Relaxed structures from a DFT study of one Ni atom on free-standing monolayer h-BN with a four-atom hole (one N and its three neighbours) whose 6 rim atoms each carry one H

They can include metastable forms and reference structures, such as a clean host or a free molecule. Learned potentials proposed many of the starting structures, and made any amorphous part.

A slab (B33H6N35Ni, net moment 2 μB), relaxed in r2SCAN+rVV10:
75
Lattice="14.9964 0 0 -7.4982 12.9873 0 0 0 14" pbc="T T F"
H 1.264 1.364 5.351
H 13.716 1.275 5.731
N 1.257 2.311 5.692
B -0.003 2.951 5.934
N -1.258 2.258 5.954
B 2.514 2.919 6.038
N 3.75 2.17 6.205
N 2.512 4.348 6.245
N 0.004 4.36 6.231
B 5.005 2.888 6.326
B 12.504 2.888 6.332
B 1.258 5.067 6.289
N 5.017 -0.001 6.388
B 3.771 0.733 6.391
B 6.264 0.721 6.387
N 6.258 2.166 6.394
N -2.493 4.33 6.442
N 5.009 4.331 6.402
B -1.246 5.059 6.387
B 3.759 5.055 6.393
N 1.256 6.5 6.418
N 0.013 12.985 6.435
B 8.758 0.717 6.52
N 8.762 2.16 6.534
B 7.51 2.884 6.492
N -1.245 6.496 6.484
N 3.755 6.491 6.517
B 0.005 7.216 6.465
B 2.504 7.213 6.503
N 0.004 8.656 6.496
B -1.243 9.376 6.517
B 1.252 9.375 6.532
N -1.235 10.819 6.477
N 1.252 10.817 6.531
H 7.948 11.278 6.515
B -2.477 11.543 6.493
B 0.01 11.542 6.469
N 11.278 2.146 6.574
B 10.019 2.874 6.563
N 7.507 4.326 6.559
N 10.009 4.321 6.583
B 6.256 5.047 6.551
B 8.757 5.045 6.632
B 11.258 5.045 6.572
N -3.74 6.486 6.647
B -2.492 7.21 6.579
N -2.49 8.651 6.584
N 2.498 8.65 6.581
N -3.711 10.809 6.617
N -4.921 12.97 6.627
N 2.5 12.98 6.643
N 6.251 6.485 6.697
N 8.752 6.488 6.748
B 4.998 7.204 6.674
B 10.008 7.203 6.75
B -3.735 9.368 6.671
B 2.492 11.536 6.662
B -4.935 11.55 6.742
B 11.242 0.712 6.807
B 7.497 7.209 6.821
N -4.984 8.644 6.811
N 4.984 8.636 6.83
B 3.736 9.362 6.752
N -6.192 10.811 6.789
N 3.719 10.801 6.829
H 1.742 0.487 6.872
N 7.484 8.649 7.006
B 8.754 9.351 6.958
B 6.208 9.342 7.128
B 4.916 11.503 7.211
N 4.889 12.938 7.224
H 13.215 0.452 7.509
N 6.084 10.727 7.5
H 6.857 11.164 7.996
Ni -5.943 10.856 8.649

A slab (B33H6N35Ni, net moment 2 μB), relaxed in r2SCAN+rVV10:
75
Lattice="14.9964 0 0 -7.4982 12.9873 0 0 0 14" pbc="T T F"
H 1.286 1.362 5.688
N 1.277 2.328 5.969
H 13.696 1.261 6.143
B 0.037 2.948 6.332
B 2.525 2.929 6.361
N -1.234 2.223 6.454
N 3.748 2.173 6.567
N 0.008 4.371 6.563
N 2.516 4.358 6.576
B 1.264 5.079 6.616
B 5.002 2.892 6.703
B -1.245 5.064 6.748
B 3.761 5.063 6.744
N 5.008 0.004 6.758
N 7.503 0.002 6.836
B 3.757 0.732 6.756
B 6.256 0.725 6.777
N 6.254 2.17 6.789
B 12.501 2.887 6.845
N 5.009 4.336 6.77
N -1.247 6.5 6.826
N 1.256 6.509 6.751
B 0.003 7.222 6.806
N -1.243 10.823 6.848
B -2.488 11.547 6.848
B 8.75 0.719 6.935
B 7.505 2.887 6.893
N -2.49 4.332 6.854
N 7.506 4.33 6.947
B 6.255 5.053 6.923
N 3.755 6.499 6.872
B -2.496 7.215 6.924
B 2.505 7.22 6.854
N -2.495 8.655 6.925
N 0 8.66 6.852
N 2.495 8.655 6.95
B -1.248 9.381 6.873
B 1.248 9.379 6.904
N -3.723 10.813 6.931
N 1.245 10.82 6.923
H 7.951 11.3 6.896
B 0.003 11.545 6.858
N 11.272 2.145 7.037
N 8.757 2.163 6.952
B 10.014 2.877 6.995
N 10.009 4.323 6.992
B 8.755 5.05 7.012
B 11.256 5.05 6.965
N -3.743 6.491 7
B 4.999 7.212 7.034
B -3.743 9.374 6.983
N -6.184 10.799 7.026
B -4.964 11.535 6.981
N -4.936 12.962 6.973
N 6.252 6.493 7.056
N 8.751 6.494 7.089
B 10.003 7.213 7.078
N -4.993 8.654 7.099
B 3.733 9.364 7.132
B 2.485 11.536 7.07
N 2.489 12.98 7.065
H 1.716 0.467 7.215
B 7.498 7.221 7.157
N 4.984 8.643 7.197
B 8.749 9.376 7.16
N 3.712 10.799 7.231
B 11.23 0.705 7.255
N 7.491 8.665 7.312
B 6.215 9.349 7.477
B 4.909 11.496 7.62
N 4.873 12.926 7.66
N 6.087 10.722 7.888
H 13.191 0.439 8.015
Ni -0.682 2.242 8.298
H 6.875 11.183 8.312

A slab (B33H6N35Ni), relaxed in r2SCAN+rVV10:
75
Lattice="14.9964 0 0 -7.4982 12.9873 0 0 0 14" pbc="T T F"
H 1.218 1.44 5.225
H 13.674 1.291 5.734
N 1.219 2.333 5.69
N -1.298 2.27 5.97
B -0.044 2.964 5.968
B 2.476 2.926 6.077
N 3.71 2.167 6.235
N 2.473 4.346 6.328
N -0.033 4.36 6.312
B 4.967 2.887 6.386
B 12.465 2.892 6.375
B 1.221 5.067 6.387
H 7.909 11.271 6.382
N 4.975 0 6.484
B 3.738 0.739 6.45
B 6.227 0.722 6.493
N 6.218 2.164 6.473
N 4.97 4.329 6.465
N 12.467 4.332 6.505
B -1.283 5.059 6.473
B 3.721 5.054 6.477
N 1.219 6.498 6.54
N -6.221 10.776 6.51
H 1.644 0.467 6.627
B 8.722 0.717 6.622
N 11.243 2.147 6.621
N 8.724 2.16 6.61
B 7.472 2.883 6.561
B 9.983 2.874 6.62
N 7.469 4.325 6.603
N 9.972 4.32 6.623
B 6.219 5.047 6.6
B 11.219 5.045 6.624
N -1.281 6.495 6.589
N 3.717 6.49 6.611
B -0.032 7.215 6.592
B 2.467 7.212 6.622
N -0.033 8.656 6.639
B -1.281 9.376 6.642
N -3.759 10.807 6.636
N -1.277 10.82 6.611
B -5.009 11.505 6.604
B -2.52 11.542 6.585
B -0.029 11.542 6.611
N -0.027 12.985 6.559
B 8.719 5.044 6.656
N 6.216 6.487 6.728
N 8.715 6.489 6.731
N 11.218 6.486 6.693
B -2.53 7.209 6.659
B 4.963 7.207 6.734
B 9.968 7.204 6.74
N -2.527 8.65 6.667
N 2.461 8.65 6.711
N 9.969 8.646 6.743
B -3.775 9.363 6.681
B 1.215 9.375 6.678
B 8.713 9.361 6.735
N 1.213 10.818 6.678
N -4.978 12.954 6.669
N 2.465 12.981 6.741
B 7.463 7.214 6.799
B 3.703 9.364 6.848
B 2.458 11.537 6.781
B 11.211 0.714 6.866
N 4.953 8.641 6.881
N 7.458 8.661 6.916
N 3.689 10.804 6.923
B 6.191 9.353 7.103
B 4.902 11.51 7.247
N 4.872 12.944 7.254
H 13.202 0.461 7.519
N 6.088 10.738 7.481
H 6.893 11.192 7.885
Ni -4.879 12.957 8.775

A slab (B33H6N35Ni, net moment 2 μB), relaxed in r2SCAN+rVV10:
75
Lattice="14.9964 0 0 -7.4982 12.9873 0 0 0 14" pbc="T T F"
H 1.201 1.492 5.211
H 8.196 10.97 5.206
N 1.234 2.37 5.698
H 13.746 1.258 6.016
B 2.511 2.945 6.037
N -6.172 10.724 6.017
N 3.749 2.18 6.133
B -0.009 2.97 6.088
N -4.924 12.911 6.142
B 3.768 0.725 6.172
N -1.248 2.253 6.199
B -4.935 11.494 6.154
N 5.021 0.004 6.273
H 1.688 0.368 6.31
B 5.003 2.899 6.333
N 2.521 4.364 6.324
N -3.705 10.793 6.34
B 6.265 0.732 6.388
N 6.257 2.177 6.426
N 0.013 4.371 6.417
B 1.268 5.081 6.416
B -2.471 11.546 6.364
N 7.51 0.011 6.499
N 5.015 4.344 6.45
B 3.77 5.076 6.451
N 1.271 6.516 6.533
B -3.72 9.363 6.516
B -1.23 9.386 6.546
N -1.229 10.828 6.473
B 0.016 11.555 6.519
B 7.508 2.894 6.582
B 12.514 2.885 6.577
N 7.51 4.338 6.649
B -1.235 5.065 6.584
B 6.262 5.064 6.615
N -1.23 6.505 6.642
N 3.773 6.517 6.566
B 0.019 7.228 6.586
B 2.521 7.235 6.573
N -2.475 8.655 6.591
N 0.017 8.669 6.58
N 2.514 8.673 6.643
B 8.763 9.344 6.566
B 1.265 9.392 6.607
N 1.259 10.834 6.61
B 8.754 0.73 6.651
N 8.759 2.173 6.676
B 10.021 2.882 6.747
N -2.48 4.333 6.658
N 10.016 4.329 6.736
B 11.269 5.05 6.738
B 8.764 5.052 6.728
N 6.265 6.507 6.744
B -2.478 7.216 6.676
B 5.019 7.243 6.692
N -4.974 8.651 6.654
Ni 7.182 11.292 6.713
N 9.987 0.008 6.825
N 11.279 2.155 6.824
N -3.726 6.494 6.755
N 8.765 6.498 6.787
B 7.515 7.227 6.839
B 10.021 7.21 6.762
N 5.013 8.682 6.819
B 3.754 9.391 6.809
B 2.495 11.553 6.791
N 7.527 8.683 6.947
N 3.724 10.825 6.962
B 11.218 0.724 7.08
B 6.241 9.405 7.144
B 4.877 11.513 7.499
N 4.819 12.95 7.609
H 13.146 0.456 7.903
N 5.988 10.672 7.967
H 6.532 10.917 8.794

A slab (B33H6N35Ni, net moment 2 μB), relaxed in r2SCAN+rVV10:
75
Lattice="14.9964 0 0 -7.4982 12.9873 0 0 0 14" pbc="T T F"
H 1.183 1.495 5.693
H 8.396 10.877 5.703
Ni 6.92 11.788 6.147
H 13.734 1.321 6.219
N 1.229 2.38 6.173
N -1.272 2.29 6.534
B -0.022 2.991 6.52
B 2.494 2.938 6.569
N 3.731 2.171 6.706
N -6.189 10.746 6.663
H 1.655 0.368 6.842
B 3.749 0.721 6.811
B -4.952 11.499 6.842
N -4.94 12.912 6.803
B 4.984 2.887 6.893
N -0.004 4.376 6.921
N 2.501 4.356 6.876
N 5.001 0.001 6.957
B 6.247 0.724 7.024
N 6.24 2.168 7
B 12.499 2.897 6.961
N 4.996 4.333 6.984
B 1.251 5.077 6.976
B 3.748 5.061 7.008
N 7.494 0.004 7.145
B 7.493 2.885 7.103
N -2.498 4.337 7.128
N 7.495 4.329 7.13
B 6.245 5.049 7.105
B -1.251 5.066 7.103
N 3.75 6.502 7.147
B 8.761 9.348 7.077
N -3.724 10.799 7.072
B -2.49 11.547 7.084
B 8.742 0.725 7.216
N 8.747 2.167 7.183
N 11.268 2.155 7.209
B 10.008 2.878 7.197
N 10 4.324 7.2
B 8.748 5.044 7.197
B 11.251 5.046 7.229
N -1.248 6.502 7.238
N 1.253 6.509 7.152
N 6.247 6.495 7.201
N 8.746 6.49 7.247
B 0.002 7.223 7.226
B 2.501 7.224 7.197
B 4.998 7.217 7.218
B 7.497 7.213 7.247
N -4.993 8.647 7.247
B -3.736 9.366 7.194
N -1.248 10.827 7.199
B -0.003 11.551 7.213
N -3.747 6.489 7.303
B -2.496 7.212 7.285
B 10.001 7.203 7.29
N -2.493 8.654 7.271
N 0.001 8.664 7.275
N 2.498 8.663 7.297
N 4.997 8.66 7.344
N 7.5 8.669 7.275
B -1.247 9.384 7.254
B 1.247 9.386 7.294
N 1.242 10.828 7.301
N 9.983 0.005 7.36
B 3.741 9.381 7.383
B 2.483 11.551 7.389
B 11.229 0.731 7.473
B 6.243 9.366 7.459
N 3.724 10.819 7.496
N 6.181 10.786 7.816
B 4.934 11.542 7.76
N 4.89 12.965 7.875
H 13.251 0.481 8.017
H 6.975 11.179 8.307

A slab (B33H6N35Ni, net moment 2 μB), relaxed in r2SCAN+rVV10:
75
Lattice="14.9964 0 0 -7.4982 12.9873 0 0 0 14" pbc="T T F"
H 13.59 1.836 5.1
H 1.297 1.487 5.536
N -1.277 2.407 5.935
N 1.294 2.409 5.941
B 0.024 3.02 6.228
B 2.53 2.941 6.455
N 3.75 2.162 6.64
B 3.754 0.713 6.793
B 5.003 2.875 6.833
B 12.536 2.861 6.79
N 0.021 4.348 6.797
N 2.524 4.346 6.805
B 6.258 0.704 6.914
N 6.256 2.15 6.914
B 1.271 5.055 6.912
H 7.953 11.27 6.93
N -4.947 12.935 6.914
N -2.489 12.972 6.876
H 1.673 0.433 7.034
N 11.276 2.118 7.033
B 7.508 2.869 7.017
N 5.016 4.319 6.957
B -1.23 5.037 7.019
B 3.768 5.046 6.988
B -4.966 11.511 7.027
B -2.484 11.528 7.011
N 0.011 12.968 7.003
B 8.756 0.7 7.072
N 8.761 2.143 7.052
B 10.018 2.858 7.061
N -2.468 4.297 7.07
N 7.514 4.311 7.092
N 10.018 4.302 7.117
B 6.263 5.035 7.112
N 1.266 6.482 7.12
N -6.185 10.771 7.1
N -3.72 10.792 7.078
N -1.236 10.805 7.083
B 0.009 11.526 7.088
Ni 13.64 1.04 7.176
B 8.766 5.03 7.167
B 11.277 5.015 7.176
N -1.233 6.472 7.169
N 3.764 6.478 7.172
B -2.483 7.189 7.229
B 0.014 7.197 7.167
B 2.512 7.197 7.195
N -2.484 8.633 7.209
N 0.01 8.64 7.195
B -3.734 9.354 7.197
B -1.24 9.361 7.164
B 1.257 9.36 7.229
N 1.256 10.804 7.203
N 2.503 12.965 7.239
N -3.729 6.461 7.262
N 6.261 6.474 7.282
N 8.76 6.474 7.284
B 5.008 7.192 7.308
B 10.016 7.188 7.3
N -4.984 8.632 7.302
N 2.505 8.638 7.283
B 8.757 9.358 7.319
B 2.495 11.522 7.324
B 11.231 0.712 7.404
B 7.508 7.202 7.367
B 3.746 9.35 7.432
N 4.995 8.626 7.486
N 7.5 8.651 7.516
N 3.73 10.795 7.515
B 6.232 9.336 7.72
B 4.923 11.482 7.926
N 6.111 10.717 8.137
N 4.866 12.951 8.058
H 6.934 11.2 8.461
H 12.788 0.389 8.9

A slab (B33H6N35Ni, net moment 2 μB), relaxed in r2SCAN+rVV10:
75
Lattice="14.9964 0 0 -7.4982 12.9873 0 0 0 14" pbc="T T F"
Ni 2.766 0.001 5.777
H 8.149 11.134 6.678
H 13.13 0.346 6.906
H 1.181 1.51 6.897
N -6.102 10.702 7.194
B -4.908 11.46 7.41
N 4.851 12.905 7.369
N 1.229 2.34 7.47
B 8.777 9.334 7.593
N -4.952 12.91 7.612
B 3.778 0.731 7.661
B 11.209 0.716 7.709
B 2.504 2.937 7.734
N 7.501 8.66 7.74
N -3.693 10.781 7.748
N 6.149 10.802 7.738
B 4.918 11.511 7.666
N 3.741 2.18 7.758
N 11.252 2.16 7.838
B 0.003 2.981 7.813
B 6.238 9.376 7.802
N -2.484 12.983 7.822
N 9.977 -0.001 7.943
B 6.251 0.725 7.928
N 6.244 2.169 7.926
N -1.22 2.265 7.924
B 4.994 2.893 7.894
B 10 2.884 7.938
B 12.497 2.899 7.932
B 7.499 7.22 7.894
N -4.983 8.639 7.868
N 4.992 8.656 7.936
B -3.726 9.354 7.897
N 3.701 10.805 7.919
H 6.99 11.335 7.862
B -2.479 11.536 7.895
N 7.493 0.004 8.028
H 1.695 0.332 7.972
B 8.739 0.726 7.993
N 8.745 2.168 7.959
B 7.495 2.89 7.962
N -2.502 4.341 8.028
N 5 4.335 7.978
N 7.497 4.332 7.974
N 9.998 4.327 7.996
N 2.506 4.353 8.012
B 3.755 5.063 8.044
B 6.25 5.056 7.983
B 8.747 5.05 7.984
B 11.245 5.053 8.039
N 6.251 6.499 7.97
N 8.747 6.493 7.955
B 5 7.219 8.003
B 10.001 7.207 7.985
B 3.737 9.373 8.02
B 2.472 11.543 7.99
H 13.826 1.276 8.078
N 0.003 4.388 8.05
B -1.256 5.073 8.118
B 1.259 5.082 8.086
N -3.749 6.492 8.085
N 3.753 6.503 8.1
B -2.501 7.215 8.143
N -2.491 8.651 8.098
B -1.248 9.381 8.143
N -1.246 10.823 8.083
N 1.236 10.825 8.121
B -0.006 11.549 8.088
N -1.252 6.506 8.209
N 1.255 6.513 8.198
B 0 7.225 8.223
B 2.504 7.224 8.163
N -0.001 8.665 8.223
N 2.496 8.661 8.161
B 1.246 9.384 8.178

A slab (B33H6N35Ni, net moment 2 μB), relaxed in r2SCAN+rVV10:
75
Lattice="14.9964 0 0 -7.4982 12.9873 0 0 0 14" pbc="T T F"
H 1.291 1.309 5.778
H 13.703 1.253 6.031
N 1.254 2.253 6.133
B -0.002 2.959 6.212
N -1.245 2.223 6.314
B 2.528 2.9 6.429
N 0.004 4.373 6.392
N 2.515 4.334 6.534
B 1.266 5.066 6.507
N 3.749 2.152 6.609
B 12.494 2.88 6.65
B -1.249 5.06 6.582
N 1.264 6.494 6.628
B 6.266 0.708 6.711
N 6.26 2.153 6.743
B 5.008 2.874 6.695
N -2.49 4.32 6.687
N 5.01 4.318 6.74
B 3.765 5.046 6.693
N -1.243 6.49 6.676
B 0.01 7.21 6.668
B 2.512 7.206 6.748
N 0.011 8.646 6.718
B -1.238 9.365 6.744
N -1.228 10.806 6.731
B 0.016 11.53 6.747
N -2.477 12.972 6.697
N 0.017 12.974 6.74
B 3.769 0.704 6.751
B 8.762 0.705 6.831
B 7.512 2.872 6.822
B 11.258 5.038 6.824
N 3.761 6.482 6.785
B -2.491 7.202 6.785
N -2.484 8.638 6.794
N 2.505 8.64 6.834
B 1.259 9.366 6.78
N -3.705 10.788 6.826
N 1.258 10.806 6.8
B -2.473 11.526 6.752
N 8.765 2.15 6.855
N 11.282 2.137 6.895
B 10.02 2.865 6.875
N 7.51 4.314 6.874
N 10.013 4.311 6.869
B 6.26 5.038 6.864
B 8.759 5.037 6.913
N -3.737 6.477 6.865
B 5.006 7.198 6.948
B -3.732 9.352 6.867
H 7.978 11.303 6.866
B -4.943 11.503 6.917
B 2.498 11.523 6.949
N 2.505 12.969 6.944
N 6.257 6.477 6.979
N 8.756 6.479 6.989
B 10.009 7.198 6.963
N -4.984 8.635 6.99
B 3.744 9.351 7.021
N -6.166 10.779 6.963
N -4.915 12.925 6.952
B 11.248 0.695 7.123
B 7.504 7.207 7.07
N 4.993 8.629 7.098
B 8.758 9.359 7.074
N 3.723 10.787 7.112
N 7.498 8.649 7.225
H 1.744 0.387 7.311
B 6.223 9.338 7.383
B 4.92 11.486 7.501
N 4.892 12.918 7.525
N 6.093 10.712 7.786
H 13.226 0.409 7.858
Ni 0.129 1.792 8.008
H 6.871 11.181 8.222

A slab (B33H6N35Ni, net moment 2 μB), relaxed in r2SCAN+rVV10:
75
Lattice="14.9964 0 0 -7.4982 12.9873 0 0 0 14" pbc="T T F"
H 1.235 1.428 5.34
N 1.233 2.319 5.808
H 13.687 1.276 5.852
N -1.284 2.254 6.093
B -0.029 2.948 6.088
B 2.491 2.913 6.197
N 3.722 2.16 6.361
N -0.02 4.345 6.434
N 2.486 4.335 6.445
B 4.979 2.874 6.512
B 12.479 2.875 6.498
B 1.234 5.053 6.506
B 3.749 0.735 6.632
B 6.238 0.705 6.615
N 6.23 2.149 6.603
N 4.984 4.316 6.59
N 12.48 4.315 6.631
B -1.27 5.043 6.597
B 3.734 5.041 6.599
H 7.919 11.253 6.578
N -2.509 12.97 6.608
B 8.733 0.7 6.743
N 8.737 2.144 6.735
N 11.256 2.13 6.745
B 7.483 2.866 6.69
B 9.995 2.857 6.746
N 7.482 4.309 6.738
B 6.231 5.032 6.733
N -1.268 6.478 6.713
N 1.231 6.484 6.66
N 3.73 6.476 6.738
B -0.02 7.2 6.712
B 2.479 7.197 6.746
N -6.212 10.759 6.716
N -1.264 10.803 6.725
B -2.508 11.526 6.708
B -0.017 11.526 6.726
N -0.014 12.968 6.676
H 1.637 0.447 6.765
N 9.984 4.303 6.756
B 8.732 5.027 6.795
B 11.233 5.028 6.756
N 11.231 6.469 6.829
B -2.517 7.192 6.788
N -2.515 8.633 6.795
N -0.021 8.64 6.758
N 2.473 8.635 6.836
B -3.763 9.347 6.821
B -1.269 9.36 6.761
B 1.227 9.36 6.797
N -3.747 10.788 6.768
N 1.226 10.802 6.796
B -4.998 11.486 6.779
N -4.98 12.939 6.798
N 6.228 6.471 6.871
N 8.727 6.471 6.882
B 4.975 7.191 6.871
B 9.981 7.187 6.888
N 9.982 8.628 6.903
B 8.725 9.342 6.914
B 2.469 11.521 6.903
N 2.477 12.965 6.864
B 11.223 0.698 6.991
B 7.475 7.196 6.953
N 4.964 8.624 7.024
B 3.714 9.348 6.98
N 7.469 8.642 7.086
N 3.7 10.787 7.055
B 6.2 9.333 7.26
B 4.91 11.494 7.386
N 4.883 12.928 7.384
H 13.213 0.447 7.643
N 6.091 10.719 7.64
H 6.892 11.173 8.047
Ni 2.965 0.14 8.66

A slab (B33H6N35Ni, net moment 2 μB), relaxed in r2SCAN+rVV10:
75
Lattice="14.9964 0 0 -7.4982 12.9873 0 0 0 14" pbc="T T F"
H 1.254 1.331 5.393
H 13.715 1.249 5.734
N 1.25 2.284 5.712
N -1.266 2.236 5.933
B -0.011 2.925 5.941
B 2.502 2.889 6.069
N 3.739 2.137 6.238
N -0.004 4.334 6.241
B 12.496 2.861 6.313
N 2.503 4.319 6.275
B 1.25 5.039 6.315
H 8.023 11.179 6.26
B 3.761 0.701 6.409
B 6.257 0.693 6.413
N 6.249 2.136 6.413
B 4.995 2.858 6.351
N 5 4.301 6.419
N 12.495 4.304 6.43
B -1.254 5.031 6.392
B 3.75 5.027 6.417
N -2.49 12.957 6.413
B 8.753 0.688 6.533
N 8.754 2.132 6.533
B 10.013 2.844 6.548
B 7.502 2.854 6.494
N 7.499 4.297 6.546
B 6.248 5.019 6.544
N -1.253 6.468 6.502
N 1.248 6.472 6.452
N 3.748 6.464 6.538
B -0.002 7.188 6.498
B 2.497 7.186 6.535
N -0.004 8.628 6.54
N -1.244 10.791 6.519
B -2.482 11.516 6.519
B 0.005 11.514 6.509
N 0.004 12.956 6.465
N 11.27 2.12 6.552
N 10.001 4.293 6.559
B 8.75 5.014 6.602
B 11.25 5.015 6.554
N 11.248 6.458 6.632
B -2.499 7.18 6.588
N -2.498 8.623 6.607
N 2.49 8.622 6.614
B -1.248 9.348 6.556
B 1.246 9.348 6.575
N -3.722 10.779 6.623
N 1.244 10.789 6.573
N -4.933 12.923 6.618
N 2.493 12.952 6.648
N 6.246 6.46 6.67
N 8.745 6.46 6.697
B 4.993 7.183 6.668
B 9.999 7.17 6.71
B -3.74 9.338 6.666
B -4.942 11.513 6.679
B 2.489 11.508 6.686
B 11.242 0.683 6.786
B 7.491 7.182 6.761
N 4.982 8.615 6.81
N 10.001 8.617 6.764
B 3.732 9.339 6.761
B 8.748 9.313 6.825
N -6.204 10.784 6.798
N 3.715 10.774 6.84
H 1.725 0.415 6.905
N 7.489 8.63 6.906
B 6.208 9.353 7.051
B 4.94 11.473 7.168
N 4.894 12.912 7.171
N 6.136 10.731 7.415
H 13.231 0.409 7.457
Ni 7.588 11.479 8.324
H -7.133 12.947 8.607

A slab (B33H6N35Ni, net moment 2 μB), relaxed in r2SCAN+rVV10:
75
Lattice="14.9964 0 0 -7.4982 12.9873 0 0 0 14" pbc="T T F"
H 8.378 10.851 5.105
H 1.928 0.386 5.547
N -6.059 10.682 5.942
N -4.77 12.907 5.945
B -4.873 11.5 6.225
B 3.811 0.722 6.454
N 3.747 2.167 6.644
N 5.026 0.014 6.796
B 2.495 2.895 6.803
B 4.991 2.896 6.836
B 8.745 9.425 6.789
N -3.722 10.831 6.782
N 1.232 2.235 6.935
N 2.492 4.346 6.882
N 4.991 4.343 6.918
B 3.74 5.068 6.917
B -2.484 11.561 6.897
B 6.254 0.741 6.984
H 13.741 1.249 6.971
N 6.248 2.185 6.959
B -0.011 2.93 7.05
B 1.244 5.072 7.016
B 6.238 5.068 7.023
N 3.738 6.513 7.004
N 7.473 8.707 7.041
B -3.751 9.403 7.004
H 1.215 1.233 7.06
N -1.261 2.244 7.132
B 7.492 2.907 7.118
N -0.011 4.369 7.09
N 7.491 4.352 7.1
N 1.241 6.514 7.081
N 6.237 6.517 7.058
N 8.735 6.525 7.122
B 2.488 7.233 7.086
B 4.985 7.234 7.075
B 7.485 7.248 7.067
N -5.011 8.701 7.061
N -1.251 10.842 7.104
N 7.492 0.021 7.17
B -1.264 5.076 7.203
B 8.739 5.076 7.175
N -1.264 6.519 7.205
B -2.513 7.242 7.22
B -0.011 7.233 7.158
B 9.982 7.258 7.173
N -2.509 8.683 7.153
N -0.01 8.676 7.184
N 2.486 8.673 7.201
N 4.982 8.673 7.242
B -1.258 9.4 7.151
B 1.236 9.396 7.222
Ni 7.709 11.297 7.18
B -0.009 11.564 7.187
B 8.732 0.741 7.314
N 8.737 2.186 7.293
B 12.483 2.904 7.342
N 9.986 4.349 7.294
N -2.514 4.354 7.314
B 11.234 5.08 7.306
N -3.767 6.527 7.26
B 3.728 9.387 7.328
N 1.235 10.838 7.279
B 9.991 2.901 7.38
B 6.231 9.372 7.411
B 2.471 11.557 7.438
N 9.966 0.013 7.497
N 11.242 2.17 7.537
N 3.714 10.82 7.524
B 11.199 0.728 7.74
B 4.904 11.508 7.942
N 6.146 10.723 8.069
N 4.832 12.919 8.163
H 13.158 0.403 8.493
H 6.747 10.894 8.895

A slab (B33H6N35Ni, net moment 2 μB), relaxed in r2SCAN+rVV10:
75
Lattice="14.9964 0 0 -7.4982 12.9873 0 0 0 14" pbc="T T F"
H 1.246 1.447 5.777
Ni 6.005 11.971 5.99
H 13.751 1.329 6.138
N 1.263 2.354 6.214
N -1.249 2.292 6.471
B 0.006 2.983 6.498
B 2.518 2.928 6.618
H 8.029 11.282 6.691
N 3.751 2.168 6.777
B 3.767 0.722 6.928
B 5.004 2.884 6.932
B 12.515 2.898 6.875
N 2.516 4.348 6.905
N 0.013 4.369 6.889
B 6.264 0.719 7.039
N 6.259 2.164 7.013
N 5.012 4.329 7.023
B 1.266 5.069 6.981
N -6.158 10.78 7.049
N -4.925 12.937 7.038
N -2.478 12.985 7.013
H 1.693 0.427 7.133
N 11.283 2.147 7.103
N 8.766 2.16 7.132
B 7.511 2.883 7.088
B 10.022 2.877 7.124
N -2.486 4.333 7.056
N 7.511 4.326 7.127
N 10.014 4.321 7.145
B 6.26 5.046 7.137
B -1.238 5.061 7.052
B 3.762 5.052 7.055
B -4.941 11.516 7.085
B -2.473 11.542 7.136
N 0.015 12.984 7.137
B 8.758 0.718 7.178
B 8.761 5.045 7.179
B 11.263 5.046 7.169
N -1.237 6.494 7.201
N 1.263 6.497 7.169
N 3.759 6.488 7.218
B 0.012 7.213 7.223
N -3.702 10.802 7.177
N -1.23 10.819 7.209
B 0.01 11.542 7.218
B 11.245 0.727 7.349
N -3.735 6.485 7.262
N 6.259 6.489 7.262
N 8.758 6.489 7.258
B -2.485 7.208 7.255
B 2.509 7.208 7.256
B 5.006 7.203 7.31
B 7.508 7.213 7.307
B 10.013 7.206 7.291
N -4.98 8.646 7.306
N -2.48 8.647 7.271
N 0.011 8.654 7.286
B -3.726 9.366 7.25
B -1.236 9.376 7.259
B 1.254 9.373 7.336
B 8.768 9.371 7.251
N 1.251 10.818 7.327
N 2.507 12.983 7.314
N 2.5 8.645 7.375
N 7.503 8.664 7.393
B 2.486 11.539 7.42
N 4.997 8.641 7.469
B 3.739 9.357 7.497
B 6.246 9.347 7.573
N 3.708 10.797 7.61
N 4.946 12.953 7.684
B 4.929 11.509 7.789
N 6.169 10.774 7.869
H 13.26 0.493 7.965
H 7.005 11.214 8.223

A slab (B33H6N35Ni, net moment 2 μB), relaxed in r2SCAN+rVV10:
75
Lattice="14.9964 0 0 -7.4982 12.9873 0 0 0 14" pbc="T T F"
H 1.273 1.453 5.703
Ni 5.203 12.476 5.695
H 13.732 1.355 5.993
N 1.276 2.363 6.134
N -1.239 2.312 6.355
B 0.017 2.995 6.403
B 2.529 2.936 6.55
N 3.759 2.172 6.71
B 12.522 2.915 6.76
N 0.021 4.377 6.802
N 2.525 4.353 6.837
H 7.974 11.267 6.775
N 5.025 0.001 6.921
B 3.772 0.726 6.854
B 6.273 0.722 6.946
N 6.268 2.166 6.936
B 5.013 2.887 6.869
B 1.275 5.076 6.904
N 7.523 0 7.025
N 8.778 2.162 7.028
N 11.295 2.158 6.971
B 7.521 2.884 7.011
B 10.033 2.881 7.021
N -2.479 4.346 6.96
N 5.02 4.33 6.973
B -1.23 5.071 6.962
B 3.771 5.056 6.998
N -6.174 10.782 7.021
B -4.953 11.521 7.022
B -2.471 11.545 7.038
N -4.926 12.945 6.973
H 1.705 0.45 7.102
B 8.772 0.719 7.056
N 7.521 4.326 7.076
N 10.023 4.326 7.068
B 6.269 5.047 7.102
B 8.77 5.048 7.128
B 11.27 5.054 7.088
N -1.23 6.503 7.112
N 1.27 6.503 7.088
B 0.02 7.221 7.132
N -3.707 10.808 7.084
N -1.224 10.824 7.102
B 0.021 11.545 7.102
B 11.269 0.722 7.158
N -3.728 6.492 7.19
N 3.767 6.49 7.16
N 8.766 6.491 7.229
B -2.479 7.216 7.171
B 2.518 7.212 7.179
B 10.018 7.211 7.242
N -2.476 8.656 7.18
N 0.018 8.661 7.182
B -3.725 9.372 7.171
B -1.23 9.382 7.157
B 1.265 9.378 7.224
B 8.764 9.37 7.249
N 1.266 10.821 7.2
N 2.521 12.982 7.161
N 6.267 6.486 7.252
B 5.014 7.203 7.28
B 7.515 7.214 7.313
N 2.509 8.649 7.278
N -4.977 8.652 7.256
B 2.51 11.538 7.269
N 5.003 8.635 7.441
N 7.511 8.66 7.44
B 3.752 9.357 7.403
N 3.738 10.8 7.447
N 4.978 12.95 7.543
B 6.246 9.342 7.646
B 4.987 11.487 7.667
H 13.282 0.5 7.84
N 6.145 10.726 8.028
H 6.985 11.204 8.305
